Relaxed structures: Pnma Sr3SiO(100) on R32 Ga7Te10(01-12)

2 cells of Sr3SiO(100) on 1 of Ga7Te10(01-12), with [010] along [01-1-1]; the film is strained by +1.7% and +1.0% in the plane and −0.6% along its normal. The learned potential PET-MAD placed the film on the substrate, for up to three pairs of terminations. DFT then relaxed up to 6 Å on each side of the interface, with the rest of the substrate held and the rest of the film rigid, and the same atoms of each slab alone.

The interface (56 Ga, 28 O, 28 Si, 84 Sr and 80 Te atoms), relaxed in r2SCAN+rVV10:
276
Lattice="10.2237 0 0 0 14.3833 0 0 0 67.2" pbc="T T F"
Te 0.302 5.993 6.697
Te 7.864 12.611 7.527
Ga 4.647 3.674 7.591
Ga 9.065 10.288 7.807
Te 8.714 2.454 7.938
Te 7.324 8.446 7.919
Te 1.292 10.125 8.194
Te 4.728 0.679 8.299
Ga 9.472 0.109 8.382
Ga 1.19 7.513 8.449
Te 3.774 7.214 9.037
Te 2.015 3.575 9.168
Ga 6.684 1.876 9.515
Te 4.523 11.44 9.668
Te 1.132 13.74 9.974
Ga 6.935 12.198 10.07
Ga 2.994 1.349 10.157
Te 6.25 4.316 10.341
Ga 8.119 8.37 10.38
Ga 3.726 4.992 10.509
Te 10.017 6.6 10.642
Ga 4.259 9.128 10.796
Te 8.829 10.8 11.321
Te 7.218 0.077 11.446
Ga 9.834 0.29 11.986
Te 9.843 2.925 12.037
Te 6.194 7.913 12.153
Te 2.182 9.566 12.431
Te 3.702 1.228 12.661
Ga 1.039 7.192 12.899
Te 3.054 5.436 13.056
Ga 1.985 3.023 13.29
Ga 7.157 10.139 13.28
Te 5.43 11.927 13.902
Te 0.318 13.109 13.902
Ga 8.876 3.023 14.514
Ga 3.703 10.139 14.524
Te 7.806 5.436 14.748
Ga 9.821 7.192 14.906
Te 7.158 1.228 15.143
Te 8.678 9.566 15.373
Te 4.666 7.913 15.651
Te 1.009 2.889 15.771
Ga 1.062 0.242 15.855
Te 3.673 0 16.349
Te 2.024 10.773 16.5
Te 4.481 4.233 16.891
Ga 6.587 9.157 16.985
Te 0.924 6.572 17.147
Ga 6.927 4.984 17.23
Ga 2.798 8.413 17.492
Ga 7.956 1.222 17.578
Ga 3.827 12.176 17.84
Te 9.83 13.764 17.923
Ga 4.167 1.965 18.085
Te 6.273 11.425 18.179
Te 8.73 3.581 18.57
Te 7.081 7.192 18.721
Ga 9.692 7.434 19.215
Te 9.745 10.081 19.299
Te 6.088 0.721 19.419
Te 2.076 2.375 19.697
Te 3.596 8.42 19.927
Ga 0.933 0 20.165
Te 2.948 12.628 20.322
Ga 7.051 2.947 20.546
Ga 1.878 10.214 20.556
Te 5.324 4.735 21.168
Te 0.212 5.918 21.168
Ga 3.597 2.947 21.79
Ga 8.77 10.214 21.78
Te 7.7 12.628 22.014
Ga 9.715 0 22.172
Te 7.052 8.42 22.409
Te 8.572 2.375 22.639
Te 4.56 0.721 22.917
Te 0.903 10.081 23.037
Ga 0.956 7.434 23.121
Te 3.567 7.192 23.615
Te 1.918 3.581 23.766
Te 4.375 11.425 24.157
Ga 6.481 1.965 24.251
Te 0.818 13.764 24.413
Ga 6.821 12.176 24.496
Ga 2.692 1.222 24.758
Ga 7.85 8.413 24.844
Ga 3.721 4.984 25.106
Te 9.724 6.572 25.189
Te 6.167 4.233 25.445
Ga 4.061 9.157 25.351
Te 8.624 10.773 25.836
Te 6.975 0 25.987
Ga 9.586 0.242 26.481
Te 9.639 2.889 26.565
Te 5.982 7.913 26.685
Te 1.97 9.566 26.962
Te 3.49 1.228 27.193
Ga 0.827 7.192 27.43
Te 2.842 5.436 27.588
Ga 1.772 3.023 27.822
Ga 6.945 10.139 27.812
Te 5.218 11.927 28.434
Te 0.106 13.109 28.434
Ga 8.664 3.023 29.046
Ga 3.491 10.139 29.056
Te 7.594 5.436 29.279
Ga 9.609 7.192 29.437
Te 6.946 1.228 29.675
Te 8.466 9.566 29.905
Te 4.54 7.924 30.201
Ga 0.851 0.272 30.339
Te 0.814 2.905 30.295
Te 3.469 0.032 30.887
Te 1.804 10.714 31
Te 0.804 6.604 31.623
Ga 6.457 9.115 31.551
Ga 6.769 5.072 31.858
Te 4.209 4.375 31.994
Ga 2.665 8.408 32.025
Ga 7.757 1.34 32.134
Te 9.424 13.639 32.213
Ga 3.567 12.168 32.288
Ga 3.848 1.901 32.736
Te 6.011 11.409 32.678
Te 8.696 3.68 32.954
Te 7.171 7.297 33.307
Ga 9.985 7.423 34.029
Te 5.907 1.065 34.16
Te 1.752 1.898 34.397
Te 3.445 8.106 34.443
Ga 0.458 13.881 34.492
Te 2.453 12.041 34.602
Sr 2.341 5.11 35.185
Te 9.157 10.264 35.443
Sr 7.245 12.827 35.433
Ga 7.849 2.959 35.488
Te 5.618 4.733 36.133
Ga 0.106 12.517 36.552
Sr 3.492 14.279 36.639
Sr 8.186 6.841 36.667
Sr 1.485 8.699 36.96
Sr 5.505 9.478 37.047
Sr 0.209 1.691 37.445
Sr 6.036 1.906 38.034
Si 0.706 5.618 38.072
O 7.537 8.63 38.085
O 3.553 1.665 38.218
O 3.451 9.07 38.155
Si 5.847 12.692 38.267
O 8.393 1.814 38.484
Si 0.904 13.032 38.602
Si 5.927 5.202 38.652
Sr 8.491 10.699 38.916
Sr 3.043 3.717 39.336
Sr 3.152 10.944 39.557
Sr 8.711 3.796 39.663
Sr 3.554 7.336 39.78
Sr 8.293 14.372 39.937
Sr 3.404 0.226 40.1
Sr 8.004 7.434 40.059
Sr 0.751 5.752 41.544
Sr 5.885 12.146 41.508
O 3.246 5.311 41.6
Si 0.695 8.966 41.55
Si 0.724 1.674 41.684
Sr 5.772 4.925 41.657
O 8.369 5.337 41.665
O 3.295 12.49 41.653
O 8.368 12.515 41.706
Sr 0.672 12.731 41.694
Si 5.856 1.671 41.828
Si 5.744 8.854 41.899
Sr 2.962 3.342 43.165
Sr 8.67 3.346 43.17
Sr 2.962 10.534 43.165
Sr 8.67 10.538 43.17
Sr 3.556 6.941 43.526
Sr 8.073 6.939 43.527
Sr 3.556 14.133 43.526
Sr 8.073 14.131 43.527
Si 0.711 5.31 45.006
Si 0.711 12.502 45.006
O 3.263 1.736 45.113
O 8.37 1.733 45.112
Sr 5.819 2.137 45.073
O 3.263 8.927 45.113
O 8.37 8.925 45.112
Sr 5.819 9.329 45.073
Sr 0.707 1.333 45.154
Si 5.813 5.351 45.218
Sr 0.707 8.525 45.154
Si 5.813 12.543 45.218
Sr 2.969 3.719 46.697
Sr 8.676 3.718 46.701
Sr 2.969 10.911 46.697
Sr 8.676 10.91 46.701
Sr 3.565 0.126 47.06
Sr 8.079 0.122 47.06
Sr 3.565 7.317 47.06
Sr 8.079 7.314 47.06
Si 0.697 1.755 48.537
Si 0.697 8.947 48.537
Sr 5.818 4.928 48.604
O 3.26 5.33 48.643
O 8.376 5.331 48.645
Sr 5.818 12.12 48.604
O 3.26 12.522 48.643
O 8.376 12.523 48.645
Sr 0.706 5.732 48.685
Sr 0.706 12.924 48.685
Si 5.819 1.714 48.752
Si 5.819 8.905 48.752
Sr 2.962 3.342 50.229
Sr 8.67 3.346 50.234
Sr 2.962 10.534 50.229
Sr 8.67 10.538 50.234
Sr 3.556 6.941 50.59
Sr 8.073 6.939 50.591
Sr 3.556 14.133 50.59
Sr 8.073 14.131 50.591
Sr 5.819 2.137 52.137
Si 0.711 5.31 52.07
Sr 5.819 9.329 52.137
Si 0.711 12.502 52.07
Sr 0.707 1.333 52.218
O 3.263 1.736 52.177
O 8.37 1.733 52.176
Sr 0.707 8.525 52.218
O 3.263 8.927 52.177
O 8.37 8.925 52.176
Si 5.813 5.351 52.282
Si 5.813 12.543 52.282
Sr 2.969 3.719 53.761
Sr 8.676 3.718 53.765
Sr 2.969 10.911 53.761
Sr 8.676 10.91 53.765
Sr 3.565 0.126 54.124
Sr 8.079 0.122 54.124
Sr 3.565 7.317 54.124
Sr 8.079 7.314 54.124
Si 0.703 1.713 55.539
Si 0.703 8.905 55.539
Sr 5.82 4.992 55.699
O 3.253 5.342 55.683
O 8.389 5.342 55.683
Sr 0.711 5.73 55.694
Sr 5.82 12.184 55.699
O 3.253 12.534 55.683
O 8.389 12.534 55.683
Sr 0.711 12.922 55.694
Si 5.82 1.671 55.796
Si 5.82 8.862 55.796
Sr 2.997 3.263 57.146
Sr 8.645 3.265 57.148
Sr 2.997 10.455 57.146
Sr 8.645 10.456 57.148
Sr 3.461 6.861 57.813
Sr 8.185 6.861 57.812
Sr 3.461 14.053 57.813
Sr 8.185 14.052 57.812
Si 0.709 5.192 58.975
Si 0.709 12.384 58.975
Sr 5.819 1.862 59.103
Si 5.821 5.083 59.094
Sr 5.819 9.053 59.103
Si 5.821 12.275 59.094
O 3.207 1.91 59.187
O 8.426 1.912 59.188
O 3.207 9.101 59.187
O 8.426 9.103 59.188
Sr 0.709 1.362 59.323
Sr 0.709 8.553 59.323
Sr 3.195 3.975 60.499
Sr 8.444 3.974 60.499
Sr 3.195 11.166 60.499
Sr 8.444 11.165 60.499

The strained slab of Pnma Sr3SiO(100) alone (28 O, 28 Si and 84 Sr atoms), relaxed in r2SCAN+rVV10:
140
Lattice="10.2237 0 0 0 14.3833 0 0 0 38.4" pbc="T T F"
Sr 3.317 6.689 7.329
Sr 8.326 6.687 7.33
Sr 3.317 13.878 7.329
Sr 8.327 13.878 7.331
Sr 5.822 2.062 8.592
Sr 5.823 9.254 8.592
O 3.315 1.557 8.658
O 8.328 1.557 8.659
Sr 0.71 1.654 8.743
O 8.328 8.749 8.659
Sr 0.709 8.85 8.741
O 3.316 8.75 8.658
Si 0.711 5.605 8.779
Si 0.711 12.794 8.778
Si 5.822 5.515 8.858
Si 5.822 12.707 8.859
Sr 3.095 3.799 10.042
Sr 8.55 3.798 10.043
Sr 3.095 10.989 10.042
Sr 8.549 10.99 10.046
Sr 3.492 0.21 10.686
Sr 8.153 0.211 10.688
Sr 3.491 7.402 10.685
Sr 8.154 7.402 10.687
Si 0.71 1.81 12.036
Si 0.71 9.003 12.035
Sr 5.822 4.972 12.145
Sr 5.822 12.163 12.146
O 3.277 5.324 12.153
O 8.368 5.324 12.155
Sr 0.711 5.662 12.151
O 3.278 12.516 12.154
O 8.368 12.516 12.155
Sr 0.712 12.853 12.151
Si 5.822 1.769 12.268
Si 5.823 8.961 12.267
Sr 2.97 3.357 13.722
Sr 8.678 3.362 13.726
Sr 2.97 10.549 13.722
Sr 8.678 10.554 13.726
Sr 3.564 6.957 14.082
Sr 8.081 6.954 14.084
Sr 3.564 14.148 14.082
Sr 8.081 14.146 14.084
Sr 5.826 2.153 15.629
Si 0.718 5.326 15.562
Sr 5.826 9.344 15.629
Si 0.718 12.518 15.562
Sr 0.714 1.349 15.71
O 8.378 1.749 15.669
O 3.27 1.751 15.669
Sr 0.714 8.54 15.71
O 3.27 8.943 15.669
O 8.378 8.941 15.669
Si 5.82 5.367 15.774
Si 5.82 12.558 15.774
Sr 2.977 3.735 17.253
Sr 8.684 3.734 17.257
Sr 2.977 10.926 17.253
Sr 8.684 10.925 17.257
Sr 3.573 0.141 17.616
Sr 8.086 0.138 17.616
Sr 3.573 7.332 17.616
Sr 8.086 7.329 17.616
Si 0.704 1.771 19.093
Si 0.704 8.962 19.093
Sr 5.826 4.944 19.16
O 3.268 5.346 19.199
O 8.383 5.347 19.201
Sr 0.714 5.748 19.241
Sr 5.826 12.135 19.16
O 3.268 12.537 19.199
O 8.383 12.538 19.201
Sr 0.714 12.94 19.241
Si 5.827 1.729 19.309
Si 5.827 8.921 19.309
Sr 2.97 3.357 20.785
Sr 8.678 3.362 20.79
Sr 2.97 10.549 20.785
Sr 8.678 10.554 20.79
Sr 3.564 6.957 21.146
Sr 8.081 6.954 21.147
Sr 3.564 14.148 21.146
Sr 8.081 14.146 21.147
Si 0.718 5.326 22.626
Si 0.718 12.518 22.626
O 8.378 1.749 22.733
O 3.27 1.751 22.733
Sr 5.826 2.153 22.693
O 3.27 8.943 22.733
O 8.378 8.941 22.733
Sr 5.826 9.344 22.693
Sr 0.714 1.349 22.774
Si 5.82 5.367 22.838
Sr 0.714 8.54 22.774
Si 5.82 12.558 22.838
Sr 2.977 3.735 24.317
Sr 8.684 3.734 24.321
Sr 2.977 10.926 24.317
Sr 8.684 10.925 24.321
Sr 3.573 0.141 24.68
Sr 8.086 0.138 24.68
Sr 3.573 7.332 24.68
Sr 8.086 7.329 24.68
Si 0.711 1.728 26.095
Si 0.711 8.92 26.095
O 3.26 5.358 26.239
O 8.396 5.357 26.239
O 3.26 12.549 26.239
O 8.396 12.549 26.239
Sr 5.828 5.008 26.256
Sr 0.718 5.745 26.25
Sr 5.828 12.199 26.256
Sr 0.718 12.937 26.25
Si 5.827 1.686 26.352
Si 5.827 8.878 26.352
Sr 3.004 3.279 27.702
Sr 8.652 3.28 27.704
Sr 3.004 10.47 27.702
Sr 8.652 10.472 27.704
Sr 3.469 6.876 28.369
Sr 8.192 6.876 28.368
Sr 3.469 14.068 28.369
Sr 8.192 14.068 28.368
Si 0.716 5.208 29.532
Si 0.716 12.399 29.532
O 3.215 1.925 29.743
Sr 5.827 1.877 29.659
O 8.434 1.927 29.744
Si 5.828 5.098 29.65
O 3.215 9.117 29.743
Sr 5.827 9.069 29.659
O 8.434 9.119 29.744
Si 5.828 12.29 29.65
Sr 0.716 1.377 29.879
Sr 0.716 8.569 29.879
Sr 3.202 3.99 31.055
Sr 8.452 3.989 31.055
Sr 3.202 11.182 31.055
Sr 8.452 11.181 31.055
